Relaxed surfaces of YRuO3 (Pnma)

Miller indices refer to the conventional cell with roughly a = 5.8 Å, b = 7.5 Å, c = 5.1 Å. A slab's termination, or an adsorbate's site, needn't be the most stable one. Unless it was free, the lattice is the bulk crystal's, which may come from another functional.

A (031) slab (60 O, 20 Ru and 20 Y atoms), relaxed in r2SCAN:
100
Lattice="5.897 0 0 0 17.223 0 0 0 26.5571" pbc="T T F"
Ru 2.863 16.125 8.01
O 4.474 15.315 8.148
O 0.271 1.881 8.402
O 1.052 15.938 8.406
Y 2.318 2.614 8.517
O 1.969 7.244 8.47
O 2.701 10.602 8.535
O 4.525 6.749 8.622
Y 0.576 11.223 8.615
O 1.157 4.604 8.774
Ru 2.967 5.665 8.836
O 3.241 0.617 8.862
O 1.889 13.315 8.93
Ru 5.893 14.27 8.859
O 3.987 3.956 9.146
O 5.626 9.31 9.084
O 4.857 12.543 9.334
Y 5.445 0.146 9.433
Y 3.469 8.663 9.374
Ru 5.85 3.365 9.796
Y 0.34 6.667 9.926
Ru 3.029 11.951 9.911
Y 2.425 15.102 10.582
O 1.779 2.678 10.675
O 2.458 5.792 10.746
O 1.198 11.333 10.766
O 0.321 14.394 10.849
O 4.813 1.966 10.928
Ru 2.964 0.913 10.952
O 1.777 8.576 11.008
O 1.111 17.131 11.032
Ru 5.894 9.584 11.053
O 4.085 10.573 11.067
O 5.504 4.803 11.181
O 4.753 7.848 11.268
O 4.126 16.411 11.254
O 3.289 13.264 11.416
Y 3.442 3.926 11.633
Y 5.41 12.54 11.789
Ru 2.904 7.216 12.041
Ru 5.893 15.834 12.193
Y 0.514 1.877 12.586
Y 2.453 10.543 12.721
O 1.131 6.624 12.946
O 2.649 1.155 12.979
O 1.866 15.203 13.031
Ru 0.007 4.943 13.126
O 0.282 9.808 13.068
O 1.835 3.9 13.218
O 4.044 5.924 13.156
O 4.784 14.52 13.341
O 1.096 12.497 13.402
Ru 2.955 13.478 13.432
O 4.814 3.219 13.529
O 3.231 8.614 13.491
O 5.597 0.044 13.582
O 4.08 11.798 13.612
Y 5.402 7.877 13.837
Y 3.462 16.545 13.974
Ru 2.945 2.588 14.368
Ru 5.852 11.205 14.518
Y 2.461 5.883 14.769
Y 0.494 14.495 14.926
O 0.341 5.159 15.141
O 1.178 2.01 15.306
O 1.805 10.573 15.29
O 2.556 13.618 15.378
O 4.062 1.294 15.534
O 1.135 7.85 15.492
Ru 2.945 8.838 15.506
Ru 0.016 0.285 15.608
O 4.725 9.846 15.551
O 1.866 16.456 15.631
O 3.27 4.029 15.709
O 4.147 7.089 15.792
O 5.407 12.629 15.813
O 4.729 15.743 15.884
Y 5.375 3.324 15.978
Ru 0.079 6.47 16.648
Y 3.289 11.753 16.632
Ru 2.901 15.056 16.763
Y 2.496 1.054 17.129
O 1.91 5.877 17.222
Y 0.52 9.756 17.184
O 1.039 14.464 17.412
O 2.678 9.11 17.474
O 4.838 5.103 17.628
O 0.292 0.579 17.697
Ru 2.944 4.149 17.698
Ru 0.02 12.755 17.723
O 4.106 13.815 17.784
Y 3.525 7.196 17.943
O 1.577 11.671 17.937
O 5.651 7.819 18.025
Y 5.266 15.805 18.043
O 4.918 11.176 18.089
O 3.994 2.486 18.174
O 3.22 16.54 18.158
O 1.52 3.103 18.405
Ru 5.807 2.292 18.548

A (031) slab (60 O, 20 Ru and 20 Y atoms), relaxed in r2SCAN:
100
Lattice="5.897 0 0 0 17.223 0 0 0 26.5571" pbc="T T F"
Ru 2.823 16.148 8.035
O 4.431 15.345 8.221
O 1.009 15.916 8.261
O 0.27 1.878 8.405
Y 2.313 2.632 8.507
O 1.976 7.242 8.462
O 2.717 10.594 8.515
O 4.529 6.743 8.621
Y 0.599 11.221 8.625
O 1.157 4.607 8.773
Ru 2.973 5.669 8.832
O 3.233 0.631 8.874
O 1.876 13.341 8.93
Ru 5.888 14.297 8.871
O 3.989 3.952 9.15
O 5.642 9.297 9.089
O 4.88 12.549 9.337
Y 5.438 0.137 9.424
Y 3.474 8.678 9.367
Ru 5.849 3.361 9.798
Y 0.348 6.68 9.927
Ru 3.028 11.951 9.909
Y 2.432 15.071 10.595
O 1.781 2.673 10.667
O 2.464 5.791 10.744
O 1.205 11.323 10.777
O 4.816 1.961 10.929
O 0.304 14.396 10.855
Ru 2.965 0.913 10.953
O 1.784 8.568 11.002
O 1.123 17.104 10.996
Ru -0.001 9.575 11.058
O 4.081 10.554 11.058
O 5.51 4.801 11.176
O 4.755 7.842 11.27
O 4.12 16.413 11.258
O 3.298 13.256 11.432
Y 3.442 3.927 11.634
Y 5.408 12.519 11.779
Ru 2.91 7.214 12.04
Ru 5.892 15.835 12.187
Y 0.514 1.881 12.589
Y 2.459 10.542 12.718
O 1.138 6.624 12.948
O 2.645 1.148 12.981
O 1.864 15.203 13.03
Ru 0.01 4.944 13.122
O 0.287 9.81 13.072
O 1.83 3.886 13.208
O 4.046 5.917 13.156
O 1.097 12.505 13.404
Ru 2.959 13.477 13.438
O 4.778 14.536 13.351
O 4.812 3.218 13.529
O 3.236 8.611 13.487
O 5.593 0.049 13.578
O 4.086 11.797 13.612
Y 5.407 7.879 13.842
Y 3.463 16.54 13.971
Ru 2.943 2.585 14.371
Ru 5.858 11.207 14.52
Y 2.459 5.901 14.78
Y 0.494 14.494 14.925
O 0.349 5.165 15.127
O 1.171 2.008 15.299
O 1.807 10.58 15.289
O 2.561 13.62 15.384
O 1.134 7.867 15.502
Ru 2.948 8.846 15.502
Ru 0.016 0.285 15.606
O 4.07 1.316 15.562
O 4.734 9.852 15.557
O 1.867 16.46 15.63
O 3.252 4.024 15.704
O 4.154 7.098 15.782
O 5.413 12.63 15.815
O 4.73 15.748 15.893
Y 5.379 3.349 15.964
Y 3.296 11.742 16.633
Ru 0.08 6.471 16.65
Ru 2.901 15.06 16.762
Y 2.49 1.06 17.135
O 1.932 5.872 17.222
Y 0.526 9.743 17.192
O 1.042 14.469 17.412
O 2.694 9.125 17.47
O 4.823 5.081 17.63
O 0.285 0.567 17.684
Ru 2.939 4.125 17.689
Ru 0.024 12.752 17.728
O 4.106 13.814 17.786
Y 3.548 7.201 17.934
O 1.581 11.678 17.939
O 5.666 7.828 18.045
O 4.924 11.179 18.097
Y 5.263 15.789 18.054
O 3.219 16.543 18.155
O 3.958 2.504 18.294
O 1.483 3.076 18.338
Ru 5.772 2.273 18.524

A (221) slab (60 O, 20 Ru and 20 Y atoms, net moment 0.1 μB), relaxed in r2SCAN with the first 38 atoms held:
100
Lattice="9.5438 0 0 3.6437 11.3273 0 0 0 26.6973" pbc="T T F"
O 5.771 4.478 11.257
O 3.284 2.686 11.368
O 3.05 5.501 11.406
Y 7.08 9.109 11.508
O 8.51 4.595 11.592
O 7.592 11.27 11.763
Y 8.798 0.446 11.88
O 10.332 10.943 11.899
Ru 7.028 3.276 12.291
Ru 4.078 8.94 12.291
Y 5.258 6.107 12.702
O 7.368 6.937 12.683
O 10.108 6.609 12.819
O 5.547 1.958 12.99
Y 10.62 8.771 13.074
O 1.462 1.052 13.176
O 10.772 3.867 13.214
O 8.286 2.074 13.325
Ru 2.256 5.634 13.349
Ru 8.85 11.297 13.349
O 5.771 9.193 13.372
O 3.284 7.4 13.483
O 12.594 10.215 13.521
Y 3.437 2.496 13.623
O 8.51 9.309 13.707
O 3.949 4.658 13.878
O 6.688 4.33 14.014
Y 8.798 5.161 13.996
Ru 9.978 2.327 14.406
Ru 7.028 7.991 14.406
O 3.725 0.324 14.798
Y 5.258 10.821 14.817
O 10.108 11.324 14.934
O 5.547 6.673 15.106
Y 6.976 2.159 15.19
O 11.006 5.767 15.291
O 10.772 8.582 15.329
O 8.286 6.789 15.441
O 0.835 1.133 7.864
Y 2.698 2.295 8.146
O 4.186 8.331 8.518
O 4.981 2.868 8.812
O 8.921 3.564 8.756
Y 4.825 10.482 8.941
O 4.827 5.674 9.033
Ru 8.825 1.729 9.06
O 2.381 4.136 9.081
Ru 5.83 7.415 9.063
O 9.464 10.869 9.159
O 6.62 9.118 9.272
O 3.036 0.687 9.436
Y 6.906 4.255 9.368
O 12.206 11.105 9.609
O 7.413 6.453 9.743
Y 2.874 6.91 9.776
O 10.278 6.286 9.984
Ru 4.07 4.161 10.183
Ru 10.572 9.919 10.201
Y 5.187 1.275 10.394
O 7.285 2.206 10.525
O 10.146 1.937 10.794
Y 10.588 4.13 10.879
O 5.045 7.654 11.127
O 9.227 8.621 11.067
O 11.939 8.678 11.139
O 4.89 10.48 11.141
Ru 8.832 6.616 11.163
Ru 2.24 0.938 11.287
Ru 11.747 10.387 15.459
O 9.065 0.841 15.566
O 2.18 2.624 15.559
O 8.951 3.63 15.602
Ru 5.302 4.724 15.65
Y 3.369 7.213 15.637
O 3.905 9.413 15.952
O 4.95 2.697 16.177
O 6.633 8.914 16.241
Y 8.658 9.985 16.158
Ru 10.021 7.081 16.495
Ru 3.397 1.398 16.764
O 1.807 0.201 16.992
Y 1.773 4.275 16.961
O 3.897 5.344 17.047
O 6.612 4.875 17.127
O 10.712 10.849 17.363
O 7.422 2.149 17.536
Ru 8.293 3.929 17.471
Y 7.297 7.022 17.455
Ru 5.691 1.295 17.565
O 9.336 5.596 17.635
Y 9.413 0.874 17.745
O 11.719 7.141 17.703
Ru 4.921 9.168 17.676
O 9.113 8.429 17.779
O 4.321 0.035 17.856
O 9.983 2.955 18.112
Ru 4.226 6.923 18.246
Y 11.241 9.073 18.458
O 3.578 10.158 18.749
O 5.845 7.798 18.923

A (201) slab (60 O, 20 Ru and 20 Y atoms, net moment 4 μB), relaxed in r2SCAN:
100
Lattice="7.5039 0 0 0 11.8989 0 0 0 28.1046" pbc="T T F"
O 2.333 1.848 7.26
Ru 3.257 0.503 7.986
O 1.881 8.303 8.198
Y 1.803 6.098 8.255
O 0.248 4.254 8.356
Y 5.657 3.101 8.624
O 3.26 4.305 8.551
O 3.617 10.673 8.596
Ru 0.051 8.827 8.827
O 0.274 10.724 8.852
Ru 3.707 8.806 8.974
O 4.049 6.905 9.142
O 7.19 6.865 9.124
Y 1.698 2.749 9.193
O 4.267 1.479 9.393
O 7.03 1.666 9.46
O 5.648 9.275 9.546
Y 5.831 11.522 9.773
O 5.598 4.476 10.207
Ru 0.005 5.181 10.236
Ru 3.729 5.207 10.291
O 1.876 5.93 10.399
Y 1.821 10.821 10.471
O 1.865 1.139 10.834
Y 5.702 7.557 10.946
O 3.263 8.891 10.95
O 0.435 8.856 11.073
O 0.389 3.547 11.367
O 3.344 3.521 11.41
Ru 3.76 1.531 11.451
Ru 7.498 1.578 11.518
O 4.238 11.441 11.514
O 7.09 11.471 11.62
O 4.215 6.188 12.019
O 7.118 6.174 12.023
Y 1.867 7.434 12.048
O 5.626 1.973 12.146
Y 5.647 4.195 12.477
O 5.652 8.987 12.733
Ru 3.792 9.771 12.705
O 1.902 10.537 12.747
Ru 0.015 9.768 12.804
Y 1.884 3.405 13.105
O 1.901 5.624 13.44
O 3.328 1.414 13.51
Y 5.64 0.202 13.557
O 0.45 1.438 13.578
O 0.449 8.056 13.942
O 3.327 8.06 13.885
Ru 3.78 6.057 14.045
Ru 0.02 6.036 14.062
O 7.078 4.022 14.22
O 4.212 4.05 14.191
O 4.198 10.637 14.519
Y 1.889 11.883 14.544
O 7.067 10.676 14.606
O 5.649 6.475 14.67
Y 5.639 8.69 15.002
Ru 3.778 2.324 15.301
O 5.661 1.553 15.355
Ru 0.044 2.313 15.388
O 1.911 3.098 15.367
Y 1.903 7.871 15.646
O 1.869 10.107 15.969
Y 5.63 4.659 16.063
O 0.46 5.935 16.091
O 3.332 5.926 16.094
O 3.328 0.623 16.463
O 0.511 0.64 16.563
Ru 3.74 10.527 16.592
O 4.143 8.543 16.734
Ru 0.007 10.575 16.66
O 7.048 8.59 16.795
O 4.205 3.234 17.046
O 7.083 3.259 17.139
Y 1.922 4.518 17.125
O 5.613 10.984 17.279
Y 5.61 1.322 17.631
O 5.594 6.168 17.683
Ru 3.737 6.911 17.89
Ru 7.46 6.915 17.852
O 1.852 7.651 17.925
Y 2.097 0.613 18.311
O 1.856 2.845 18.619
O 3.282 10.44 18.655
O 0.541 10.622 18.698
O 0.3 5.259 18.925
Y 5.418 9.345 18.882
O 3.437 5.23 18.972
O 4.038 1.421 19.239
Ru 7.426 3.344 19.167
Ru 3.765 3.307 19.317
O 7.279 1.33 19.36
Y 1.918 8.986 19.519
O 7.034 7.875 19.621
Y 5.589 6.034 19.826
O 4.004 7.846 19.774
O 5.641 3.797 19.939
Ru 7.036 11.525 20.088
O 5.932 10.407 20.861

A (112) slab (60 O, 20 Ru and 20 Y atoms, net moment 4 μB), relaxed in r2SCAN with the first 35 atoms held:
100
Lattice="9.5438 0 0 -2.2564 10.6158 0 0 0 26.6205" pbc="T T F"
Y 6.542 1.75 11.271
O 5.112 3.958 11.281
O 0.353 9.298 11.263
Y 4.824 6.402 11.637
O 4.438 10.136 11.655
O 2.616 7.745 12.128
Ru 2.95 0.49 12.164
O 1.028 3.851 12.2
Ru 1.822 5.798 12.164
O 8.75 1.461 12.672
Y 8.364 5.195 12.691
O -1.468 7.638 13.047
O 3.29 2.298 13.065
O 5.336 7.982 13.134
Y 6.646 9.847 13.056
O 3.514 5.355 13.182
Ru 4.772 3.773 13.292
Ru 3.644 9.081 13.292
O 6.03 2.191 13.403
O 6.254 5.248 13.52
Y 0.642 8.315 13.528
O 1.951 10.18 13.451
O -0.788 10.523 13.538
Y 1.18 2.351 13.894
O 0.794 6.085 13.912
Ru 7.722 1.748 14.421
O 8.516 3.695 14.385
Ru 6.594 7.056 14.421
O 4.672 10.417 14.457
Y 4.72 1.144 14.948
O 2.85 8.026 14.929
O 4.432 3.588 15.304
Y 3.002 5.797 15.313
O 6.934 8.864 15.322
O 1.692 3.932 15.391
O 1.992 6.419 7.609
Ru 1.547 8.295 8.159
Y 8.348 2.906 8.437
O 8.059 5.125 8.44
O 6.826 9.446 8.353
O 3.532 2.474 8.535
O 1.218 10.195 8.523
Ru 4.819 1.207 8.632
O 5.305 5.673 8.643
Ru 3.574 6.831 8.654
Y 6.916 7.24 8.713
O -0.351 7.886 8.901
O 6.294 2.68 9.032
O 4.007 10.529 8.95
Y 0.602 5.638 9.163
O 0.764 3.461 9.303
Y -0.901 10.237 9.436
O 8.66 1.161 9.763
Ru 6.523 4.566 9.837
Ru 5.552 9.871 9.848
O 4.789 7.972 9.866
O 2.783 5.518 10.389
Y 3.049 3.202 10.538
Y 2.558 9.391 10.549
O 1.693 1.382 10.844
O 6.953 6.32 10.835
O 4.433 1.081 10.869
O 7.129 9.402 10.946
Ru 0.031 2.516 11.03
Ru -1.078 7.805 10.996
O 7.845 3.616 11.116
O 0.148 6.222 11.193
O -0.14 1.288 15.44
Ru 0.004 5.031 15.52
Ru -1.111 10.323 15.534
Y 6.515 4.295 15.704
O 7.876 6.151 15.721
O 0.093 8.737 15.659
O 2.609 1.23 15.766
O 5.169 6.265 15.793
O 6.643 2.08 16.058
Y 4.921 9.051 16.415
O 1.107 6.382 16.623
Ru 2.977 3.043 16.739
Ru 1.797 8.333 16.692
O 2.535 10.287 16.761
O -0.643 3.849 17.122
Y -1.301 7.742 17.39
O 3.213 4.898 17.545
O 3.484 7.732 17.549
O -1.505 10.217 17.54
Y 9.07 1.58 17.604
O 7.448 0.055 17.817
Ru 4.789 6.303 17.76
O 6.13 7.755 17.84
Y 2.812 0.322 17.877
Ru 5.946 1.205 17.912
O 4.261 2.128 17.933
O 1.54 2.453 18.2
Y 1.106 4.797 18.209
O 0.753 8.699 18.224
Ru 7.554 4.363 18.5
O 5.885 5.098 18.578
O -0.799 5.9 18.716
O 7.242 2.49 18.799

A (131) slab (60 O, 20 Ru and 20 Y atoms, net moment 2 μB), relaxed in r2SCAN with the first 41 atoms held:
100
Lattice="7.8407 0 0 2.3761 13.8653 0 0 0 26.8995" pbc="T T F"
O 7.661 2.425 11.384
O 4.88 11.95 11.427
Ru 2.891 12.628 11.511
Ru 6.811 12.628 11.511
O 3.585 8.965 11.637
O 8.743 13.305 11.595
Y 1.968 1.782 11.798
Y 5.669 1.571 11.934
O 1.931 4.265 11.911
O 4.187 5.966 11.857
O 6.618 8.114 12.185
O 7.592 10.791 12.173
Ru 3.92 4.061 12.562
Ru 7.841 4.061 12.562
O 1.223 0.009 12.94
O 2.625 11.197 12.952
O 5.909 3.857 13.214
Y 2.172 6.551 13.191
O 3.654 2.157 13.268
Y 5.872 6.34 13.326
O 9.315 8.682 13.53
O 6.632 13.022 13.488
Ru 3.406 9.36 13.614
Ru 7.326 9.36 13.614
O 8.02 5.697 13.74
O 5.337 10.037 13.698
Y 8.78 12.379 13.902
O 6.366 0.997 14.014
O 0.781 2.698 13.96
Y 4.64 12.168 14.037
O 3.212 4.845 14.288
O 4.187 7.523 14.276
Ru 0.515 0.793 14.666
Ru 4.435 0.793 14.666
O 8.034 10.606 15.043
O 7.06 7.929 15.055
O 2.504 0.589 15.317
Y 6.607 3.283 15.294
Y 2.467 3.072 15.43
O 2.625 12.754 15.371
O 3.226 9.754 15.591
O 3.41 0.772 7.977
O 8.887 10.534 7.99
O 3.072 12.354 7.964
Ru 7.092 10.57 8.473
Ru 2.914 10.468 8.562
O 7.396 3.97 8.763
O 5.081 10.622 8.922
O 3.036 8.616 9.093
Y 4.852 13 9.094
Y 9.128 13.168 9.077
O 3.355 5.614 9.215
Ru 3.925 1.917 9.306
O 5.957 1.392 9.386
Ru 7.86 2.192 9.423
O 7.075 12.344 9.479
O 2.005 2.718 9.598
Y 5.455 4.837 9.634
O 5.486 7.144 9.692
Y 1.411 4.882 9.854
O 7.447 9.136 9.912
O 0.763 0.283 10.12
O 2.147 11.343 10.186
Ru 3.536 7.285 10.297
Ru 7.274 7.252 10.42
O 4.582 3.253 10.843
O 3.68 0.61 10.928
O 1.513 7.127 11.034
Y 5.538 9.834 11.088
O 7.061 5.356 11.169
Y 9.256 9.53 11.279
O 5.955 5.418 15.572
Ru 3.953 6.095 15.736
Ru 7.938 6.189 15.703
O 4.614 2.443 15.805
O 2.047 6.91 15.844
Y 5.292 8.988 16.013
O 7.553 13.274 16.031
Y 8.883 8.909 16.25
O 0.892 4.377 16.31
O 5.224 11.67 16.25
O 7.698 1.584 16.463
Ru 3.224 11.492 16.814
Ru 7.205 11.453 16.813
O 3.853 4.666 17.267
O 4.608 7.308 17.265
Y 3 0.018 17.397
O 6.93 9.678 17.367
O 9.174 11.303 17.396
Y 9.158 13.733 17.535
O 2.469 2.173 17.637
O 7.977 6.963 17.687
Ru 4.483 2.72 17.785
O 6.363 3.521 17.769
Y 1.932 5.665 17.828
Y 6.12 5.754 17.759
Ru 0.499 2.854 17.964
O 3.434 13.066 18.033
O 4.951 0.888 18.37
O 0.931 4.224 19.125

A (112) slab (60 O, 20 Ru and 20 Y atoms, net moment 2 μB), relaxed in r2SCAN with the first 35 atoms held:
100
Lattice="9.5438 0 0 -2.2564 10.6158 0 0 0 26.1119" pbc="T T F"
Ru 0 5.031 11.071
Ru -1.128 10.339 11.071
O 7.851 6.129 11.23
O 0.129 8.757 11.182
O 2.61 1.198 11.299
Y 6.542 4.265 11.307
O 5.112 6.473 11.317
O 6.694 2.035 11.691
Y 4.824 8.917 11.672
Ru 2.95 3.006 12.2
O 1.028 6.366 12.235
Ru 1.822 8.313 12.2
O 2.616 10.261 12.164
O -0.794 3.976 12.708
Y -1.18 7.71 12.727
Y 8.902 1.746 13.092
O 3.29 4.813 13.101
O -1.468 10.154 13.083
O 3.514 7.87 13.217
O 5.336 10.497 13.169
Ru 5.9 0.981 13.328
Ru 4.772 6.288 13.328
O 6.03 4.706 13.439
O 4.208 2.079 13.487
Y 2.898 0.215 13.564
O 1.468 2.423 13.574
O 6.254 7.763 13.555
Y 1.18 4.867 13.929
O 0.794 8.601 13.948
O -1.028 6.21 14.421
O 6.928 2.316 14.492
Ru 7.722 4.263 14.457
Ru 6.594 9.571 14.457
Y 4.72 3.66 14.984
O 2.85 10.542 14.965
O 3.893 2.355 7.483
O 3.757 4.996 7.617
O 0.88 4.135 7.853
Ru 3.206 0.821 8.027
Ru 2.082 5.666 8.049
O 2.42 7.575 7.984
O 8.859 1.304 8.332
Ru 4.958 3.761 8.314
Y -1.08 5.26 8.374
O -1.508 7.598 8.445
O 5.303 8 8.679
Y 6.763 9.77 8.754
Ru 3.597 8.914 8.867
O 6.102 2.327 8.96
O -0.636 10.482 9.013
O 6.345 5.164 9.085
Y 0.514 8.351 9.093
O 1.935 10.111 9.088
Y 1.033 2.392 9.257
O 0.691 6.151 9.454
Ru 7.715 1.718 9.901
O 8.518 3.67 9.913
Ru 6.557 7.041 9.873
O 4.704 10.37 9.912
Y 4.78 1.207 10.506
O 2.87 7.969 10.53
O 4.363 3.624 10.786
O 1.682 3.908 10.888
Y 3.07 5.707 10.897
O 6.942 8.835 10.863
O -0.128 1.291 10.956
Y 2.956 8.368 15.332
O 9.172 0.78 15.359
O -0.125 3.805 15.427
O 4.492 6.044 15.359
O 1.711 6.433 15.44
Ru 1.145 2.238 15.528
Ru -0.005 7.532 15.585
O 2.363 0.651 15.683
O 2.615 3.727 15.758
O -1.671 8.686 15.764
O 5.121 8.88 15.764
Y 6.588 6.831 15.99
O 6.795 4.618 16.255
Y 7.085 0.926 16.448
Ru 4.014 0.162 16.778
O 4.774 2.099 16.751
Ru 2.986 5.514 16.755
O 0.92 8.857 16.83
Y -1.371 10.422 17.243
O -0.709 6.441 17.267
O 0.668 2.146 17.51
Y -0.526 4.167 17.48
O 3.237 7.377 17.524
O 3.432 10.183 17.63
Ru 4.836 8.774 17.714
Ru 5.856 3.637 17.812
O 7.443 2.612 17.907
Y 2.751 2.708 17.864
O 6.106 10.267 17.878
O 4.207 4.552 17.963
O 6.015 7.414 18.015
Y 1.169 7.092 18.149
O 1.511 4.872 18.196
O 2.788 0.528 18.323

A (211) slab (60 O, 20 Ru and 20 Y atoms), relaxed in r2SCAN with the first 39 atoms held:
100
Lattice="9.1111 0 0 3.2495 10.355 0 0 0 27.5523" pbc="T T F"
O 9.59 7.361 11.489
O 8.39 1.257 11.741
O 6.801 9.034 11.729
O 5.034 6.943 12.093
Y 10.88 9.532 12.227
Ru 4.715 0.21 12.362
Ru 6.34 5.388 12.362
Y 1.799 1.244 12.497
O 7.645 3.833 12.631
O 5.878 1.741 12.995
O 4.289 9.518 12.983
O 3.09 3.414 13.235
Y 3.424 5.878 13.282
Ru 7.805 1.959 13.574
O 10.015 5.174 13.561
O 7.503 6.518 13.573
Ru 9.43 7.137 13.574
O 11.357 7.756 13.575
O 8.845 9.1 13.587
O 3.409 0.505 13.913
Y 6.325 8.396 13.866
O 9.732 2.178 14.153
O 5.46 4.756 14.164
O 7.965 0.086 14.516
Y 4.7 2.675 14.65
Ru 1.784 3.709 14.786
Ru 3.409 8.886 14.786
Y 7.979 4.742 14.921
O 4.715 7.331 15.055
O 7.22 2.662 15.407
O 2.947 5.24 15.418
O 9.27 6.913 15.659
Y 9.604 9.376 15.706
Ru 3.25 0.28 15.998
O 5.177 0.899 15.998
O 2.664 2.243 16.011
Ru 4.874 5.458 15.998
O 7.084 8.672 15.984
O 4.572 10.016 15.997
O 6.127 5.381 7.961
Y 2.028 4.606 8.078
O 1.391 2.474 8.291
O 3.098 6.648 8.266
Ru 6.284 0.052 8.636
Y 3.436 8.952 8.633
O 7.667 9.88 8.566
O 8.201 0.56 8.783
O 5.612 1.849 8.805
Ru 7.622 4.993 8.806
O 10.043 8.463 8.776
Y 3.356 1.464 9.06
O 3.632 3.872 9.143
O 9.591 5.493 9.217
O 5.411 8.068 9.353
Y 4.753 5.94 9.696
Ru 9.351 1.844 9.823
O 8.111 3.455 9.865
Ru 10.885 6.998 9.909
O 1.573 0.257 10.045
Y 7.956 8.162 10.022
O 7.197 6.016 10.519
O 2.962 8.509 10.648
Y 6.388 2.352 10.836
O 9.254 10.237 10.869
O 1.338 3.002 11.11
O 3.832 1.678 11.178
Ru 3.271 3.646 11.18
O 5.201 4.241 11.188
O 2.63 5.569 11.152
Ru 4.904 8.788 11.161
Y 9.281 4.914 11.456
Y 9.224 1.553 16.273
O 9.59 4.042 16.318
O 6.77 5.698 16.546
O 11.626 8.268 16.548
O 5.021 3.578 16.978
Y 10.827 6.189 17.052
Ru 7.948 7.21 17.219
Ru 6.347 1.987 17.288
O 7.622 0.417 17.399
Y 5.016 8.237 17.38
O 4.298 6.187 17.775
O 9.245 8.712 17.876
O 2.781 0.076 18.122
Y 3.42 2.594 18.199
O 8.674 5.741 18.344
O 1.067 2.093 18.405
O 7.434 3.187 18.429
Ru 9.271 3.871 18.354
O 2.123 4.452 18.451
Ru 11.301 8.992 18.465
Y 6.254 5.114 18.646
O 5.149 1.307 18.844
O 6.652 7.552 18.798
Ru 0.812 0.276 18.897
Y 7.779 9.628 19.081
O 11.106 7.156 19.191
O 3.941 8.798 19.352
Ru 3.191 5.694 19.623
O 4.505 4.353 19.841

A (101) slab (36 O, 12 Ru and 12 Y atoms, net moment 1.9 μB), relaxed in r2SCAN with the first 20 atoms held:
60
Lattice="7.5039 0 0 0 7.8407 0 0 0 26.1944" pbc="T T F"
Y 5.628 4.843 11.536
Y 5.628 1.142 11.787
O 0.437 6.03 11.936
O 3.315 6.03 11.936
O 4.189 3.157 12.017
O 7.067 3.157 12.017
Y 1.876 0.204 12.166
Y 1.876 4.345 12.416
O 1.876 2.197 13.181
O 4.189 0.445 13.395
O 7.067 0.445 13.395
O 5.628 5.588 13.645
Ru 0 2.376 13.92
Ru 3.752 2.376 13.92
Ru 0 6.296 13.92
Ru 3.752 6.296 13.92
O 1.876 7.005 14.194
O 0.437 4.307 14.444
O 3.315 4.307 14.444
O 5.628 2.555 14.658
Y 5.613 1.496 7.863
O 0.368 2.619 7.898
O 3.39 2.614 7.886
O 4.169 7.615 8.008
O 7.087 7.623 8.014
Y 5.632 5.97 8.19
Y 1.883 4.384 8.442
Y 1.867 0.951 8.56
O 1.877 6.569 9.114
O 4.144 4.833 9.379
O 7.118 4.83 9.375
O 5.628 2.149 9.791
Ru 0.013 2.857 9.995
Ru 3.734 2.854 9.99
Ru 0.023 6.813 9.975
Ru 3.726 6.814 9.972
O 1.872 3.573 10.368
O 0.472 0.904 10.53
O 3.272 0.899 10.519
O 5.623 6.979 10.742
Y 5.602 0.426 15.444
Y 5.605 4.503 15.745
O 0.397 1.542 15.759
O 3.34 1.574 15.794
O 4.193 6.552 15.841
O 7.047 6.565 15.874
Y 1.872 3.731 16.163
Y 1.908 7.75 16.368
O 7.251 3.904 17.166
O 3.975 3.936 17.286
O 1.845 5.669 17.266
O 5.655 1.506 17.463
Ru 0.004 1.865 17.697
Ru 3.776 1.89 17.762
Ru 7.376 5.921 17.801
Ru 3.819 5.897 17.946
O 1.856 2.291 18.029
O 0.404 7.809 18.159
O 3.434 7.779 18.152
O 5.655 5.959 18.407
